Relaxed structures from a DFT study of these cases:
- interstitial Cl in Al3Zr (I4/mmm)
- off-center Cl on Zr's site in Al3Zr (I4/mmm)
- Cl on Al's site in Al3Zr (I4/mmm)

They can include metastable forms and reference structures, such as a clean host or a free molecule. Learned potentials proposed many of the starting structures, and made any amorphous part.

A periodic cell (Al150ClZr50), relaxed in r2SCAN:
201
Lattice="10.0055 -10.0055 -8.6106 10.0055 10.0055 8.6106 -10.0055 -10.0055 8.6106" pbc="T T T"
Zr 10.002 -10.004 -6.558
Al 8 -12.002 -6.453
Al 11.992 -8.011 -6.45
Al 8.002 -8 -6.431
Al 6.005 -12.007 -4.298
Al 8.004 -10.007 -4.298
Al 6.009 -8.011 -4.299
Al 9.999 -8.007 -4.303
Al 8.001 -6 -4.302
Al 11.99 -6.012 -4.3
Al 6.01 -6.01 -2.155
Al 9.996 -6.007 -2.159
Al 6.006 -10.008 -2.148
Al 13.971 -6.023 -2.105
Zr 4.013 -15.992 -2.042
Zr 4.008 -12.007 -2.042
Zr 4.004 -8.006 -2.042
Zr 8.005 -8.011 -2.042
Zr 11.99 -8.015 -2.042
Zr 4.022 -4.007 -2.044
Zr 8.002 -4.004 -2.047
Zr 11.991 -4.005 -2.044
Zr 15.966 -4.039 -2.038
Al 0.006 -17.998 0.004
Al 1.997 -15.997 0.001
Al -0.003 -14.003 0.001
Al 4.004 -14.004 0.002
Al 2.004 -12.006 0.003
Al 6.01 -12.015 0.019
Al 0.005 -10.01 -0.001
Al 4.009 -10.011 0.005
Al 8.013 -10.012 0.019
Al 2.005 -8.011 0.001
Al 6.008 -8.011 0.005
Al 10.002 -8.006 0.002
Al 0.01 -6 -0.004
Al 4.009 -6.007 0.001
Al 8.004 -6.006 0.003
Al 11.994 -5.999 0.001
Al 1.998 -4.012 -0.004
Al 6.008 -4.007 -0.001
Al 10 -4 0.001
Al 13.996 -4.008 0.004
Al 0.003 -1.993 0.018
Al 4.032 -2.003 0.013
Al 8.001 -2.002 -0.001
Al 12.001 -2.001 0.001
Al 15.967 -1.997 0.031
Al 2.008 0.015 0.015
Al 6.007 -0.003 -0.003
Al 10.004 -0.008 -0.004
Al 14.004 0.002 0
Zr -0.005 -16.006 2.048
Zr 3.974 -16.023 2.034
Zr -0.003 -12.006 2.046
Zr 3.991 -12.013 2.05
Zr 0.003 -8.003 2.043
Zr 4.006 -8.008 2.042
Zr 8.011 -7.993 2.05
Zr 12.021 -7.977 2.034
Zr -0.001 -4.001 2.043
Zr 4.001 -4.006 2.043
Zr 8.004 -3.999 2.046
Zr 12.004 -3.997 2.048
Zr 3.993 -0.012 2.043
Zr 8.003 0 2.045
Zr 12.008 -0.003 2.045
Zr 16.007 -3.999 2.053
Zr 16.005 0.004 2.058
Al 5.983 1.977 2.12
Al -2.003 -14.005 2.163
Al 1.989 -14.008 2.166
Al -1.998 -10.007 2.168
Al 1.999 -10.007 2.159
Al 6.018 -10.02 2.18
Al -1.996 -6 2.162
Al 2.005 -6.007 2.181
Al 6.005 -6.001 2.159
Al 10.006 -5.992 2.166
Al 14.014 -5.988 2.16
Al 1.998 -2.006 2.162
Al 6.005 -2.004 2.168
Al 10.003 -1.999 2.163
Al 14.003 -1.999 2.179
Al 10.016 1.982 2.151
Al 14.014 1.995 2.159
Al -4.001 -14.005 4.303
Al -0.008 -14.009 4.305
Al 3.958 -14.022 4.303
Al -2.003 -12.007 4.303
Al 1.989 -12.007 4.309
Al 5.86 -11.998 4.338
Al -4.001 -10.001 4.298
Al -0.003 -10.007 4.301
Al 3.978 -9.995 4.301
Al 7.996 -9.862 4.338
Al -1.998 -8.002 4.304
Al 1.998 -8.005 4.3
Al 5.993 -7.981 4.301
Al 10.02 -7.96 4.303
Al -3.975 -5.974 4.306
Al -0.004 -6 4.302
Al 4.003 -6.001 4.3
Al 8.005 -5.991 4.309
Al 12.016 -5.987 4.311
Al -1.996 -3.995 4.308
Al 1.998 -3.999 4.302
Al 6.005 -4 4.301
Al 10.007 -3.994 4.305
Al 14.011 -3.995 4.307
Al -0.008 -2.007 4.308
Al 4 -2.004 4.304
Al 8.005 -2 4.303
Al 12.003 -1.998 4.308
Al 1.972 -0.027 4.306
Al 5.999 -0.001 4.298
Al 10.003 -0.001 4.303
Al 14.014 -0.005 4.311
Al 3.92 1.915 4.303
Al 7.988 2.019 4.314
Al 12.024 1.979 4.305
Al 5.734 3.817 4.298
Al 10.062 3.927 4.278
Al 14.03 3.984 4.305
Al -3.997 -12.006 6.44
Al -0.006 -12.008 6.448
Al 0 -8.008 6.433
Al 4.002 -8.005 6.447
Al 4.006 -4.002 6.433
Al 8.006 -3.996 6.448
Al 8.003 -0.005 6.44
Al 3.978 -12.008 6.471
Al -3.991 -7.996 6.46
Al 8.006 -7.98 6.471
Al 12.027 -7.968 6.505
Al -3.996 -3.996 6.454
Al 0.002 -4.004 6.456
Al 12.01 -3.993 6.452
Al -0.006 -0.006 6.454
Al 3.994 -0.011 6.46
Al 12.013 -0.006 6.455
Al 12.005 4.004 6.46
Zr 9.999 6.01 6.515
Zr -5.985 -9.988 6.57
Zr -2.001 -10.009 6.557
Zr 1.995 -10.006 6.561
Zr 5.998 -10 6.557
Zr 10.043 -9.963 6.573
Zr -1.998 -6.002 6.56
Zr 2.006 -6.009 6.55
Zr 6.004 -5.997 6.561
Zr 10.008 -5.987 6.567
Zr -2 -2.002 6.57
Zr 1.999 -2.004 6.56
Zr 6.007 -2.001 6.557
Zr 10.007 -1.999 6.564
Zr 5.986 1.983 6.57
Zr 10.011 1.982 6.567
Al 8.001 3.96 6.639
Al 7.94 -11.942 6.737
Al 8 -9.963 8.641
Al -6.001 -8.004 8.609
Al -1.997 -8.02 8.592
Al 2.004 -8.013 8.6
Al 6.001 -8.001 8.611
Al -4.009 -6.002 8.605
Al 0.014 -6.024 8.581
Al 4.011 -6.006 8.6
Al 8.004 -5.998 8.611
Al -2.008 -4.009 8.606
Al 2.022 -4.016 8.581
Al 6.011 -4.001 8.607
Al 0.007 -1.995 8.606
Al 4.018 -2.005 8.592
Al 8.005 -1.998 8.609
Al 2 0.007 8.605
Al 6.006 -0.004 8.607
Al 4.001 1.999 8.609
Al 8.007 1.971 8.624
Al 5.988 3.995 8.625
Al 7.996 6 8.628
Zr -2.003 -6.055 10.615
Zr 2.025 -6.027 10.636
Al 0.049 -4.052 10.601
Zr 2.053 -2 10.615
Zr 6.006 -6.005 10.656
Zr -1.979 -2.023 10.678
Zr 6.003 -2 10.656
Al 4.027 0.02 10.731
Zr 6.016 2.01 10.654
Al -4.007 -4.033 10.808
Al 4.021 -4.013 10.761
Al 0.03 0.005 10.808
Al 2.076 -4.059 12.888
Al 3.984 -1.985 12.925
Al 2.186 0.269 12.909
Al 4.089 2.083 12.914
Al -2.265 -4.709 12.975
Al 0.706 -1.738 12.975
Cl -1.264 -2.738 13.055
Al 2.043 -1.998 15.25

A periodic cell (Al150ClZr49), relaxed in r2SCAN:
200
Lattice="10.0055 -10.0055 -8.6106 10.0055 10.0055 8.6106 -10.0055 -10.0055 8.6106" pbc="T T T"
Al 8.004 -8.006 -6.452
Al 6.004 -12.007 -4.301
Al 8.004 -10.006 -4.301
Al 6.011 -8.012 -4.303
Al 9.997 -8.012 -4.303
Al 8.004 -6.009 -4.301
Al 11.989 -6.016 -4.303
Al 6.009 -6.008 -2.16
Al 10 -6.008 -2.16
Al 6.014 -10.017 -2.133
Zr 4.002 -12.007 -2.045
Zr 4.012 -8.014 -2.037
Zr 8.004 -8.004 -2.045
Zr 4.015 -4.01 -2.042
Zr 8.004 -4.001 -2.047
Zr 11.994 -4.01 -2.042
Al 2 -16.008 -0.002
Al 0.002 -14.006 0
Al 4.004 -14.003 0.006
Al 2 -12.007 -0.005
Al 0.002 -10.007 0
Al 4.004 -10.01 0.006
Al 2 -8.005 -0.002
Al 6.008 -8.006 0.006
Al 10.001 -8.006 0.006
Al 4.003 -6.002 -0.002
Al 8.004 -6.002 -0.005
Al 12.006 -6.002 -0.002
Al 2.002 -4.002 -0.006
Al 6.005 -4.004 0
Al 10.004 -4.004 0
Al 14.007 -4.002 -0.006
Al 4.01 -2.001 0.001
Al 8.004 -2.001 0
Al 11.999 -2.001 0.001
Al 16.01 -2.001 -0.012
Al 6.044 -12.007 0.057
Al 8.004 -10.046 0.057
Zr -0.004 -16.012 2.044
Zr 0.004 -12.007 2.044
Zr 3.983 -12.007 2.043
Zr -0.004 -8.002 2.044
Zr 3.986 -7.988 2.038
Zr 8.004 -7.985 2.043
Zr -0.005 -3.997 2.037
Zr 3.999 -3.998 2.044
Zr 8.004 -4.006 2.044
Zr 12.009 -3.998 2.044
Zr -0.005 -0.005 2.037
Zr 3.999 -0.004 2.044
Zr 8.004 0.004 2.044
Zr 12.009 -0.004 2.044
Zr 16.014 -0.005 2.037
Al 6.016 -10.018 2.104
Al -2.001 -14.006 2.166
Al 1.996 -14.016 2.162
Al -2.001 -10.007 2.166
Al 1.996 -9.998 2.162
Al -2.001 -6.002 2.159
Al 1.995 -5.997 2.162
Al 5.995 -5.998 2.162
Al 10.013 -5.998 2.162
Al -2.001 -2.001 2.161
Al 2 -2.001 2.159
Al 6.004 -2.001 2.166
Al 10.004 -2.001 2.166
Al 14.009 -2.001 2.159
Al 1.995 1.995 2.162
Al 5.995 1.996 2.162
Al 10.013 1.996 2.162
Al 14.014 1.995 2.162
Al 3.98 -14.052 4.287
Al -4.001 -14.01 4.305
Al -0.001 -14.01 4.305
Al -2.001 -12.007 4.304
Al 2.015 -12.007 4.313
Al -4.001 -10.003 4.305
Al -0.001 -10.003 4.305
Al 3.98 -9.962 4.287
Al -2.001 -7.999 4.31
Al 1.984 -7.992 4.307
Al 5.959 -7.982 4.287
Al 10.049 -7.982 4.287
Al -3.994 -5.996 4.308
Al -0.008 -5.996 4.308
Al 3.99 -5.986 4.307
Al 8.004 -6.017 4.313
Al 12.019 -5.986 4.307
Al -2.001 -4.001 4.31
Al 1.994 -3.994 4.308
Al 6.001 -4.001 4.305
Al 10.008 -4.001 4.305
Al 14.015 -3.994 4.308
Al -0.001 -2.001 4.31
Al 3.996 -2.001 4.31
Al 8.004 -2.001 4.304
Al 12.012 -2.001 4.31
Al 1.994 -0.008 4.308
Al 6.001 -0.001 4.305
Al 10.008 -0.001 4.305
Al 14.015 -0.008 4.308
Al 3.99 1.984 4.307
Al 8.004 2.015 4.313
Al 12.019 1.984 4.307
Al 5.959 3.98 4.287
Al 10.049 3.98 4.287
Al 14.025 3.99 4.307
Al 5.807 -12.007 4.365
Al 8.004 -9.809 4.365
Al -4 -12.007 6.448
Al -0.002 -12.007 6.448
Al 8.004 -4 6.448
Al 8.004 -0.002 6.448
Al 3.973 -12.007 6.495
Zr 6 -10.002 6.535
Al -3.996 -8 6.45
Al -0.006 -8 6.45
Al 3.994 -7.996 6.454
Al 8.004 -7.975 6.495
Al -3.991 -3.991 6.477
Al -0.011 -3.991 6.477
Al 3.998 -3.996 6.45
Al 12.011 -3.996 6.45
Al -0.011 -0.011 6.477
Al 3.998 -0.006 6.45
Al 12.011 -0.006 6.45
Al 3.994 3.994 6.454
Al 8.004 3.973 6.495
Al 12.015 3.994 6.454
Zr 6 6 6.535
Zr 10.009 6 6.535
Zr -5.991 -9.998 6.568
Zr -2.001 -10.007 6.563
Zr 1.989 -9.998 6.568
Zr -5.993 -5.993 6.573
Zr -2.001 -6.004 6.565
Zr 1.991 -5.993 6.573
Zr 5.995 -5.991 6.568
Zr 10.013 -5.991 6.568
Zr -2.001 -2.001 6.577
Zr 2.001 -2.001 6.565
Zr 6.005 -2.001 6.563
Zr 10.004 -2.001 6.563
Zr 1.991 1.991 6.573
Zr 5.995 1.989 6.568
Zr 10.013 1.989 6.568
Al -8.004 -10.005 8.605
Al -4.001 -10.003 8.611
Al -0.001 -10.003 8.611
Al 4.002 -10.005 8.605
Al 8.004 -10.007 8.598
Al -6.003 -8.006 8.609
Al -2.001 -8.006 8.606
Al 2 -8.006 8.609
Al 6.003 -8.004 8.605
Al 10.006 -8.004 8.605
Al -3.998 -6.001 8.616
Al -0.004 -6.001 8.616
Al 4.004 -6.003 8.609
Al 8.004 -5.995 8.612
Al 1.999 -3.998 8.616
Al 6.001 -4.001 8.611
Al 4.004 -2.001 8.606
Al 8.004 -2.001 8.611
Al 1.999 -0.004 8.616
Al 6.001 -0.001 8.611
Al 4.004 2 8.609
Al 8.004 1.993 8.612
Al 6.003 4.002 8.605
Al 10.006 4.002 8.605
Al 8.004 6.005 8.598
Al 10.004 8.004 8.598
Al -2.001 -3.961 8.668
Al -0.041 -2.001 8.668
Zr -6.019 -6.019 10.649
Zr 2.017 -6.019 10.649
Zr 2.017 2.017 10.649
Zr 6.008 6.008 10.648
Zr -2.001 -6.022 10.654
Zr 6.008 -6.006 10.654
Al -3.989 -3.989 10.715
Al -0.013 -3.989 10.715
Zr 2.02 -2.001 10.654
Zr 5.999 -2.001 10.655
Al -0.013 -0.013 10.715
Zr 6.008 2.004 10.654
Al 4.007 -4.01 10.773
Al 4.007 0.008 10.773
Al 4.008 4.008 10.773
Cl -2.001 -2.001 11.713
Al 2.024 -4.046 12.898
Al 3.988 -2.001 12.923
Al 2.024 0.044 12.898
Al 4.019 2.014 12.918
Al -2.001 -4.199 12.975
Al 0.197 -2.001 12.975
Al -2.001 -2.001 15.064
Al 2.03 -2.001 15.106
Zr 0.003 0.003 15.146
Al 2.009 2.009 15.065

A periodic cell (Al149ClZr50), relaxed in r2SCAN:
200
Lattice="10.0055 -10.0055 -8.6106 10.0055 10.0055 8.6106 -10.0055 -10.0055 8.6106" pbc="T T T"
Zr 9.96 -9.997 -6.582
Al 12 -8.006 -6.425
Al 8.004 -7.916 -6.114
Al 5.992 -12.005 -4.313
Al 8.004 -10.038 -4.285
Al 5.952 -8.002 -4.275
Al 10.057 -8.002 -4.275
Al 12.014 -5.991 -4.304
Al 8.004 -5.932 -4.265
Al 6.002 -10.008 -2.145
Zr 8.004 -8.003 -2.059
Al 5.999 -5.995 -2.149
Al 10.01 -5.995 -2.149
Zr 4.008 -12.006 -2.049
Zr 4.005 -8.004 -2.045
Zr 12.003 -8.004 -2.045
Zr 3.999 -3.999 -2.045
Zr 8.004 -3.996 -2.044
Zr 12.01 -3.999 -2.045
Al 0.124 -17.919 0
Al 2.024 -15.954 0
Al 4.012 -14.003 0
Al 2.003 -12.013 0
Al 6.007 -12.005 0
Al 0.004 -10.009 0
Al 4.003 -10.007 0
Al 8.004 -10 0
Al 2.003 -8.009 0
Al 6.009 -8.005 0
Al 10 -8.005 0
Al 0.002 -6.021 0
Al 3.999 -6.001 0
Al 8.004 -6.004 0
Al 12.01 -6.001 0
Al 1.996 -4.003 0
Al 5.999 -3.994 0
Al 10.01 -3.994 0
Al 14.012 -4.003 0
Al 0.013 -2.043 0
Al 3.987 -2.001 0
Al 8.004 -1.996 0
Al 12.022 -2.001 0
Al 15.996 -2.043 0
Al 1.97 -0.013 0
Al 5.995 0.002 0
Al 10.014 0.002 0
Al 14.038 -0.013 0
Zr 0.001 -16.002 2.048
Zr 0.003 -12.002 2.048
Zr 4.008 -12.006 2.049
Zr 0.005 -8.015 2.048
Zr 4.005 -8.004 2.045
Zr 12.003 -8.004 2.045
Zr -0.001 -4.03 2.048
Zr 3.999 -3.999 2.045
Zr 8.004 -3.996 2.044
Zr 12.01 -3.999 2.045
Zr 3.984 0.001 2.043
Zr 8.004 0 2.042
Zr 12.025 0.001 2.043
Zr 16.054 0.008 2.029
Al -2.001 -13.999 2.134
Al 6.002 -10.008 2.145
Zr 8.004 -8.003 2.059
Al 5.999 -5.995 2.149
Al 10.01 -5.995 2.149
Al 2.007 -14.001 2.157
Al -2.001 -10.008 2.165
Al 2.005 -10.008 2.165
Al -2.001 -6.025 2.158
Al 2.003 -6.009 2.158
Al -2.001 -2.065 2.205
Al 1.981 -2.001 2.153
Al 5.997 -1.996 2.158
Al 10.011 -1.996 2.158
Al 14.027 -2.001 2.153
Al 5.998 1.997 2.159
Al 10.01 1.997 2.159
Al 14.014 2 2.186
Al -4.014 -13.993 4.305
Al 0.011 -13.993 4.305
Al 4.006 -14.007 4.31
Al -2.001 -12.005 4.304
Al 2.007 -12.005 4.309
Al 5.992 -12.005 4.313
Al -4.004 -10.007 4.308
Al 0.002 -10.007 4.308
Al 4.005 -10.011 4.303
Al 8.004 -10.038 4.285
Al -2.001 -8.01 4.308
Al 2.001 -8.007 4.307
Al 5.952 -8.002 4.275
Al 10.057 -8.002 4.275
Al -4.004 -6.013 4.306
Al 0.002 -6.013 4.306
Al 3.995 -5.991 4.304
Al 12.014 -5.991 4.304
Al 8.004 -5.932 4.265
Al -2.001 -4.022 4.305
Al 1.997 -4.001 4.3
Al 5.992 -3.988 4.306
Al 10.017 -3.988 4.306
Al 14.012 -4.001 4.3
Al 0.012 -2 4.297
Al 3.997 -1.999 4.301
Al 8.004 -2 4.306
Al 12.012 -1.999 4.301
Al 1.999 -0.005 4.308
Al 6.001 -0.002 4.303
Al 10.008 -0.002 4.303
Al 14.01 -0.005 4.308
Al 4.003 1.999 4.304
Al 8.004 1.995 4.303
Al 12.006 1.999 4.304
Al 6.002 3.993 4.305
Al 10.007 3.993 4.305
Al 14.001 4.015 4.307
Al 8.004 -7.916 6.114
Al 4.008 -8.006 6.425
Al 12 -8.006 6.425
Al -3.999 -4.005 6.444
Al -0.003 -4.005 6.444
Al 3.998 -0.003 6.446
Al 8.004 -0.002 6.446
Al 12.011 -0.003 6.446
Al -4.008 -12.001 6.453
Al 0.006 -12.001 6.453
Al 4.022 -12.006 6.458
Al -4.007 -8.009 6.452
Al 0.005 -8.009 6.452
Al 3.996 -3.995 6.454
Al 8.004 -3.994 6.477
Al 12.012 -3.995 6.454
Al 0.001 -0.002 6.465
Al 4 3.997 6.453
Al 8.004 3.981 6.453
Al 12.008 3.997 6.453
Zr -6.022 -10.005 6.567
Zr -2.001 -10.006 6.569
Zr 2.02 -10.005 6.567
Zr 6.048 -9.997 6.582
Zr 9.96 -9.997 6.582
Zr -5.998 -6 6.56
Zr -2.001 -6.008 6.567
Zr 1.996 -6 6.56
Zr 6.002 -5.996 6.563
Zr 10.007 -5.996 6.563
Zr -2.001 -2.001 6.561
Zr 1.995 -2 6.562
Zr 6 -1.997 6.562
Zr 10.009 -1.997 6.562
Zr 5.998 1.991 6.562
Zr 10.01 1.991 6.562
Zr 6.005 5.976 6.563
Zr 10.004 5.976 6.563
Cl 8.004 -9.5 8.611
Al -6.031 -8.002 8.611
Al -2.001 -8.007 8.611
Al 2.029 -8.002 8.611
Al 5.88 -7.913 8.611
Al -4.004 -6.009 8.611
Al 0.002 -6.009 8.611
Al 8.004 -6.018 8.611
Al 3.979 -5.948 8.611
Al -2.001 -4.003 8.611
Al 1.992 -3.997 8.611
Al 6.01 -3.993 8.611
Al 9.999 -3.993 8.611
Al -0.003 -2 8.611
Al 4 -2.007 8.611
Al 8.004 -1.997 8.611
Al 2 -0.002 8.611
Al 6 -0.003 8.611
Al 4 1.997 8.611
Al 8.004 1.991 8.611
Al 6.001 3.984 8.611
Al 8.004 5.978 8.611
Zr -5.998 -6 10.661
Zr -2.001 -6.008 10.654
Zr 1.996 -6 10.661
Zr 6.002 -5.996 10.659
Zr -2.001 -2.001 10.66
Zr 1.995 -2 10.66
Zr 6 -1.997 10.659
Zr 5.998 1.991 10.659
Zr 6.005 5.976 10.658
Al -3.999 -4.005 10.777
Al -0.003 -4.005 10.777
Al 3.996 -3.995 10.767
Al 0.001 -0.002 10.756
Al 3.998 -0.003 10.775
Al 4 3.997 10.769
Al -2.001 -4.022 12.916
Al 1.997 -4.001 12.921
Al 0.012 -2 12.924
Al 3.997 -1.999 12.92
Al 1.999 -0.005 12.913
Al 4.003 1.999 12.918
Al -2.001 -2.065 15.017
Al 1.981 -2.001 15.068

A periodic cell (Al149ClZr50), relaxed in r2SCAN:
200
Lattice="10.0055 -10.0055 -8.6106 10.0055 10.0055 8.6106 -10.0055 -10.0055 8.6106" pbc="T T T"
Al 8.008 -8.007 -6.456
Al 12.003 -8.005 -6.448
Al 6.003 -12.007 -4.308
Al 8.011 -10.012 -4.307
Al 6.018 -8.022 -4.308
Al 10.007 -8.006 -4.305
Al 8.007 -6.007 -4.307
Al 12.003 -6.004 -4.306
Al 6.001 -14.004 -2.165
Al 6.001 -10.009 -2.165
Al 6.011 -6.01 -2.154
Al 10.006 -6.003 -2.167
Zr 4.005 -16.002 -2.043
Zr 4 -12.007 -2.047
Zr 4.005 -8.011 -2.043
Zr 8.007 -8.009 -2.047
Zr 4.014 -4.013 -2.045
Zr 8.005 -4.003 -2.046
Zr 12.006 -4.003 -2.047
Zr 15.989 -4.008 -2.047
Al 1.997 -16.01 0
Al 3.994 -14.008 -0.002
Al 1.996 -12.007 -0.001
Al 5.992 -12.007 -0.005
Al 3.994 -10.005 -0.002
Al 7.992 -10.004 -0.004
Al 1.997 -8.003 0
Al 5.999 -8.003 -0.002
Al 10.004 -8.001 -0.004
Al 4.003 -6.006 0.003
Al 8.004 -6.001 -0.002
Al 12.005 -6.004 -0.001
Al 2.004 -4.024 0.009
Al 6.009 -4.004 0.005
Al 10.006 -4 0.001
Al 14.004 -4.003 0
Al 4.042 -2.001 0.028
Al 8.005 -2.001 0.001
Al 12.003 -2.001 0
Al 16.002 -2.001 0.003
Al 6.009 0.002 0.005
Al 10.006 -0.002 0.001
Al 14.004 0.001 0
Zr -0.002 -16.011 2.044
Zr 3.991 -16.013 2.043
Zr -0.002 -12.007 2.046
Zr 3.994 -12.007 2.044
Zr 7.973 -12.007 2.034
Zr -0.002 -8.002 2.044
Zr 3.991 -8 2.043
Zr 7.989 -7.987 2.036
Zr 0.001 -4.001 2.037
Zr 8.006 -4.003 2.048
Zr 12.006 -4.005 2.047
Zr 0.001 -0.001 2.037
Zr 8.006 0.001 2.048
Zr 12.006 0.002 2.047
Zr 16.011 -0.003 2.044
Al 5.987 -14.015 2.144
Al 5.987 -9.998 2.144
Al 9.977 -9.972 2.085
Zr 4.003 -4.004 2.055
Zr 4.003 0.001 2.055
Al -1.998 -14.009 2.162
Al 1.996 -14.008 2.162
Al -1.998 -10.004 2.162
Al 1.996 -10.005 2.162
Al -1.998 -6 2.154
Al 1.998 -6.003 2.163
Al 5.999 -6 2.165
Al 10.005 -6.002 2.166
Al -2 -2.001 2.154
Al 2.004 -2.001 2.153
Al 6.009 -2.001 2.176
Al 10.007 -2.001 2.159
Al 14.006 -2.001 2.168
Al 5.999 1.998 2.165
Al 10.005 1.999 2.166
Al 14.012 1.996 2.153
Al -3.998 -14.012 4.3
Al -0.001 -14.008 4.302
Al 3.997 -14.007 4.299
Al -1.997 -12.007 4.305
Al 1.998 -12.007 4.303
Al 6.021 -12.007 4.295
Al -3.998 -10.002 4.3
Al -0.001 -10.005 4.302
Al 3.997 -10.006 4.299
Al 7.922 -9.954 4.282
Al -1.999 -8.001 4.303
Al 1.998 -8.003 4.305
Al 5.987 -7.991 4.302
Al 9.999 -8.018 4.303
Al -3.987 -5.986 4.302
Al 0.002 -6.002 4.306
Al 3.996 -5.998 4.308
Al 8.003 -6.005 4.308
Al 12.005 -6.009 4.311
Al -1.994 -3.995 4.303
Al 2 -4 4.309
Al 6.003 -4.002 4.31
Al 10.004 -4.003 4.307
Al 14.007 -4.002 4.304
Al 0.003 -2.001 4.305
Al 4.003 -2.001 4.31
Al 8.007 -2.001 4.31
Al 12.004 -2.001 4.306
Al 2 -0.002 4.309
Al 6.003 0 4.31
Al 10.004 0 4.307
Al 14.007 0 4.304
Al 3.996 1.996 4.308
Al 8.003 2.003 4.308
Al 12.005 2.007 4.311
Al 14.066 3.943 4.302
Al 5.987 3.989 4.302
Al 9.999 4.016 4.303
Al -3.995 -12.007 6.446
Al 3.995 -12.007 6.439
Al 0.001 -8.004 6.443
Al 3.997 -8 6.448
Al 8.009 -8.017 6.449
Al 8.004 -4.002 6.445
Al 12.004 -4.002 6.447
Al 8.004 0 6.445
Al 12.004 0 6.447
Al 3.997 3.998 6.448
Al 8.009 4.015 6.449
Al -0.001 -12.007 6.453
Al 7.937 -12.007 6.516
Al -3.995 -7.998 6.457
Al 12.006 -8 6.478
Al 0.001 -3.999 6.456
Al 4.002 -4 6.457
Al 0.001 -0.004 6.456
Al 4.002 -0.002 6.457
Al 12.006 3.998 6.478
Zr 10.018 6.043 6.514
Zr -5.991 -9.994 6.566
Zr -2.001 -10.005 6.565
Zr 2 -10.005 6.564
Zr 5.983 -9.999 6.564
Zr -1.998 -5.999 6.563
Zr 1.999 -5.999 6.567
Zr 6.004 -6.001 6.568
Zr 10.004 -6.006 6.564
Zr -2.001 -2.001 6.567
Zr 2 -2.001 6.575
Zr 6.003 -2.001 6.567
Zr 10.005 -2.001 6.565
Zr 1.999 1.996 6.567
Zr 6.004 1.999 6.568
Zr 10.004 2.003 6.564
Al -8.002 -9.984 8.62
Al 8.008 -9.997 8.598
Al -6.003 -8.002 8.614
Al -2.002 -8.007 8.609
Al 2 -8.004 8.61
Al 6.005 -8.006 8.606
Al 10.006 -8.005 8.604
Al -4.007 -6.004 8.609
Al -0.002 -6.007 8.606
Al 4.002 -6 8.61
Al 8.006 -6.007 8.608
Al -2.014 -4.003 8.606
Al 2.006 -3.993 8.625
Al 6.005 -4.001 8.609
Al 10.005 -4.003 8.609
Al -0.004 -2.001 8.628
Al 4 -2.001 8.623
Al 8.004 -2.001 8.61
Al 2.006 -0.009 8.625
Al 6.005 -0.001 8.609
Al 10.005 0.001 8.609
Al 4.002 1.998 8.61
Al 8.006 2.005 8.608
Al 6.005 4.004 8.606
Al 10.006 4.003 8.604
Al 8.008 5.994 8.598
Al 9.998 8.004 8.606
Zr -2.016 -6.021 10.647
Zr 6.013 -6.009 10.649
Zr 6.013 2.007 10.649
Zr 2.006 -6.007 10.66
Al -0.029 -4.036 10.695
Al 4.008 -3.999 10.743
Zr 1.969 -2.001 10.736
Zr 6.011 -2.001 10.658
Al 4.008 -0.003 10.743
Zr 2.006 2.005 10.66
Zr 6.006 6.006 10.655
Al 4.006 4.007 10.764
Al 2.162 -4.166 12.913
Al -2.083 -4.054 12.892
Al 4.029 -2.001 12.925
Al 2.162 0.164 12.913
Al 4.06 2.06 12.913
Cl 0.404 -2.001 13.151
Zr 0.012 -0.04 15.125
Al 2.104 -2.001 15.276
